Relaxed structures from a DFT study of the coincidence interface of Rh(111) with β-Si3N4(0001)

They can include metastable forms and reference structures, such as a clean host or a free molecule. Learned potentials proposed many of the starting structures, and made any amorphous part.

A slab (N96Rh125Si72), relaxed in r2SCAN with the first 67 atoms held:
293
Lattice="13.4368 0 0 -6.7184 11.6366 0 0 0 33.8132" pbc="T T F"
N 11.208 1.064 17.208
N 2.041 1.397 17.202
N 6.912 1.42 17.208
N 4.489 4.951 17.202
N 0.186 5.294 17.202
N 8.804 5.269 17.207
N -2.246 8.872 17.207
N 6.876 9.138 17.207
N 2.033 9.158 17.208
Si 5.164 1.6 17.271
Si -1.199 2.488 17.271
Si 9.484 3.67 17.308
Si -1.53 5.523 17.324
Si 5.545 6.323 17.324
Si 2.751 7.554 17.271
Si 5.152 9.348 17.308
Si -1.201 10.26 17.308
Si -4.018 11.432 17.324
N -2.229 3.908 17.379
N 4.496 7.736 17.379
N -2.269 11.634 17.379
N 2.239 3.881 18.507
N 8.957 0.002 18.596
Si 10.708 0.246 18.64
Si 7.87 1.396 18.64
Si 1.521 2.25 18.611
N -0.155 2.424 18.589
N 4.697 2.535 18.589
Si 4.01 4.075 18.611
Si 1.185 5.318 18.611
N 2.175 6.682 18.589
N -4.48 7.76 18.592
Si 1.574 10 18.64
N 9.006 2.753 18.727
Si 8.342 6.039 18.681
N 6.59 6.101 18.724
N -1.86 6.539 18.724
Si -2.683 8.087 18.681
Si 7.775 9.152 18.681
N 4.597 10.22 18.727
N -0.169 10.305 18.727
N -4.733 10.638 18.724
Rh 10.272 2.327 20.442
Rh 6.217 4.758 20.406
Rh -0.51 6.887 20.406
Rh 3.595 9.337 20.442
Rh -5.709 11.634 20.406
Rh -0.433 11.614 20.442
Rh 8.904 4.659 20.525
Rh -1.768 9.264 20.525
Rh 6.298 9.356 20.525
Rh -0.466 2.345 20.575
Rh 4.921 2.306 20.575
Rh 2.261 6.991 20.575
Rh 3.647 0.031 20.701
Rh 8.957 0.002 20.721
Rh 11.728 0.051 20.658
Rh 7.529 2.377 20.658
Rh -1.8 4.586 20.701
Rh -3.114 6.835 20.691
Rh 4.869 7.025 20.701
Rh 7.474 7.039 20.691
Rh 0.896 9.215 20.658
Rh -4.362 9.404 20.691
Rh 2.267 2.318 20.757
Rh 0.871 4.637 20.757
Rh 3.578 4.687 20.757
Rh 2.279 3.856 6.101
Rh 6.399 6.288 6.489
Rh -1.848 6.463 6.547
Rh -4.567 10.806 6.504
Rh 10.901 3.907 6.555
Rh 4.548 8.175 6.586
Rh -1.947 11.258 6.616
Rh 6.592 1.839 6.718
Rh 11.532 1.216 6.797
Rh 9.12 1.999 6.821
Rh 1.894 8.939 6.813
Rh 7.563 8.486 6.95
Rh 3.691 10.637 6.902
Rh 3.334 1.834 6.967
Rh 5.008 3.847 7.047
Rh 0.028 3.999 7.015
Rh 3.382 5.866 6.997
Rh 9.082 6.254 6.956
Rh -3.217 8.706 6.986
Rh 0.722 1.477 7.097
Rh 7.565 4.123 7.132
Rh 0.865 6.531 7.113
Rh -0.569 8.648 7.093
Rh 6.33 10.817 7.091
Rh 0.716 11.149 7.282
N 6.829 1.215 8.605
N 2.061 1.39 8.598
Si 5.087 1.666 8.568
Si -1.031 2.546 8.638
Si 9.445 3.532 8.557
N -2.235 3.942 8.595
N 4.477 5.021 8.579
N 8.689 5.185 8.574
N 0.183 5.33 8.6
Si -1.571 5.617 8.569
Si 5.615 6.382 8.551
N 4.491 7.789 8.615
N -2.112 8.83 8.62
N 6.836 9.33 8.578
Si 5.024 9.507 8.584
Si -4.047 11.364 8.57
N -2.263 11.598 8.632
Si 2.686 7.421 8.652
Si -1.058 10.281 8.671
N 11.313 1.229 8.764
N 2.066 9.011 8.77
N 2.262 3.882 9.947
N 8.947 7.771 9.924
N 2.255 11.634 9.948
Si 10.715 0.23 10.008
Si 7.928 1.393 9.981
Si 1.575 2.3 10.032
Si 3.978 4.094 10.005
Si 1.213 5.26 10.041
Si 8.244 6.154 9.993
N 6.519 6.354 10.037
Si -2.736 7.96 10.02
Si 7.9 9.195 9.995
Si 1.556 10.023 10.041
N -0.137 2.543 10.125
N 4.705 2.501 10.05
N 8.917 2.827 10.06
N -2.032 6.374 10.063
N 2.262 6.633 10.135
N 4.684 10.265 10.102
N -4.499 10.586 10.054
N -0.182 10.208 10.153
N 4.48 0.007 11.448
N 6.948 1.429 11.45
N 11.189 3.885 11.434
N 4.483 7.763 11.448
N 11.213 1.047 11.489
N 2.025 1.42 11.473
Si 5.205 1.616 11.474
Si -1.197 2.469 11.501
Si 9.436 3.694 11.475
N 4.506 4.912 11.459
N 0.215 5.311 11.478
N 8.721 5.305 11.452
Si -1.534 5.49 11.488
Si 5.52 6.347 11.478
Si 2.734 7.569 11.514
N -2.248 8.797 11.483
N 2.018 9.169 11.506
N 6.94 9.192 11.462
Si 5.188 9.377 11.494
Si -1.207 10.217 11.531
Si -3.984 11.451 11.488
N 8.959 0.003 12.902
Si 10.709 0.193 12.915
Si 7.923 1.422 12.899
Si 1.532 2.274 12.916
N -0.219 2.452 12.939
N 4.721 2.467 12.914
N 8.941 2.86 12.925
N 2.244 3.884 12.893
Si 3.997 4.073 12.905
Si 1.2 5.303 12.921
Si 8.247 6.152 12.907
N -2.009 6.345 12.934
N 6.497 6.327 12.924
N 2.232 6.727 12.947
N 8.954 7.759 12.9
Si -2.738 7.948 12.923
Si 7.918 9.178 12.91
Si 1.53 10.031 12.93
N 4.719 10.225 12.943
N -4.493 10.61 12.93
N -0.226 10.202 12.964
N 6.943 1.443 14.345
N 4.506 4.907 14.347
N 8.721 5.293 14.35
N 4.473 0 14.39
N 11.212 1.029 14.359
N 2 1.409 14.353
Si 5.188 1.61 14.364
Si -1.202 2.463 14.377
Si 9.448 3.691 14.379
N -2.242 3.884 14.386
N 0.216 5.326 14.356
Si -1.535 5.495 14.393
Si 5.527 6.341 14.387
Si 2.734 7.57 14.383
N 4.484 7.759 14.392
N -2.23 8.79 14.363
N 2.002 9.173 14.368
N 6.94 9.196 14.354
Si 5.188 9.368 14.388
Si -1.206 10.221 14.402
Si -3.994 11.442 14.391
N 8.956 0.004 15.817
Si 10.705 0.185 15.794
Si 7.922 1.427 15.789
Si 1.524 2.27 15.79
N -0.225 2.455 15.805
N 4.709 2.459 15.797
N 8.96 2.847 15.828
N 2.241 3.881 15.796
Si 3.995 4.067 15.786
Si 1.202 5.305 15.792
Si 8.257 6.144 15.801
N 6.508 6.318 15.836
N -2.01 6.357 15.839
N 2.237 6.727 15.808
N 8.956 7.758 15.818
Si -2.736 7.958 15.807
Si 7.909 9.171 15.803
Si 1.523 10.035 15.799
N -0.226 10.222 15.84
N 4.699 10.214 15.834
N -4.503 10.6 15.838
Rh 6.288 1.54 22.745
Rh 11.623 1.544 22.745
Rh 2.241 8.558 22.745
Rh 0.898 1.535 22.821
Rh 8.953 1.56 22.848
Rh 4.94 3.893 22.821
Rh 7.599 3.895 22.847
Rh 10.292 3.861 22.841
Rh 0.878 6.214 22.821
Rh 8.923 6.188 22.803
Rh -3.102 8.516 22.803
Rh -0.454 8.516 22.847
Rh 4.913 8.552 22.841
Rh 7.612 8.575 22.803
Rh -1.771 10.865 22.841
Rh 0.891 10.856 22.848
Rh 3.589 10.863 22.848
Rh 6.289 10.868 22.847
Rh 3.628 1.548 22.867
Rh -0.477 3.844 22.867
Rh 2.239 3.881 22.918
Rh -1.786 6.188 22.853
Rh 6.249 6.212 22.853
Rh 3.564 6.251 22.867
Rh -4.466 10.878 22.853
Rh -4.48 7.76 24.948
Rh -0.45 0.783 24.998
Rh 2.244 0.783 25.014
Rh 4.947 0.779 25.01
Rh 7.605 0.786 24.992
Rh 10.313 0.78 24.992
Rh 0.888 3.1 25.036
Rh 3.59 3.101 25.036
Rh 6.265 3.101 24.998
Rh 8.947 3.109 25.007
Rh 11.635 3.086 25.01
Rh -0.447 5.424 25.014
Rh 2.238 5.441 25.036
Rh 4.918 5.434 25.014
Rh 7.603 5.44 25.017
Rh 10.286 5.424 24.993
Rh -1.793 7.747 25.017
Rh 0.9 7.758 24.998
Rh 3.57 7.777 25.01
Rh 6.27 7.776 24.993
Rh -5.812 10.092 25.017
Rh -3.122 10.078 24.993
Rh -0.447 10.076 25.007
Rh 2.235 10.075 24.992
Rh 4.935 10.094 25.007
Rh 8.957 0.002 27.14
Rh 10.29 2.325 27.145
Rh -3.141 6.976 27.135
Rh 7.609 6.992 27.135
Rh -4.471 9.311 27.135
Rh 3.584 9.323 27.145
Rh -0.44 11.631 27.145
Rh 0.896 0.006 27.158
Rh 11.638 0.01 27.16
Rh -0.458 2.322 27.155
Rh 2.244 2.324 27.176
Rh 4.937 2.325 27.155
Rh 7.609 2.319 27.16
Rh -1.798 4.664 27.156
Rh 0.888 4.654 27.176
Rh 3.584 4.664 27.176
Rh 6.265 4.655 27.158
Rh 8.955 4.666 27.153
Rh -0.445 6.98 27.158
Rh 2.237 6.995 27.155
Rh 4.935 6.985 27.156
Rh -1.8 9.304 27.153
Rh 0.906 9.313 27.16
Rh 6.279 9.308 27.153
Rh -3.14 11.63 27.156
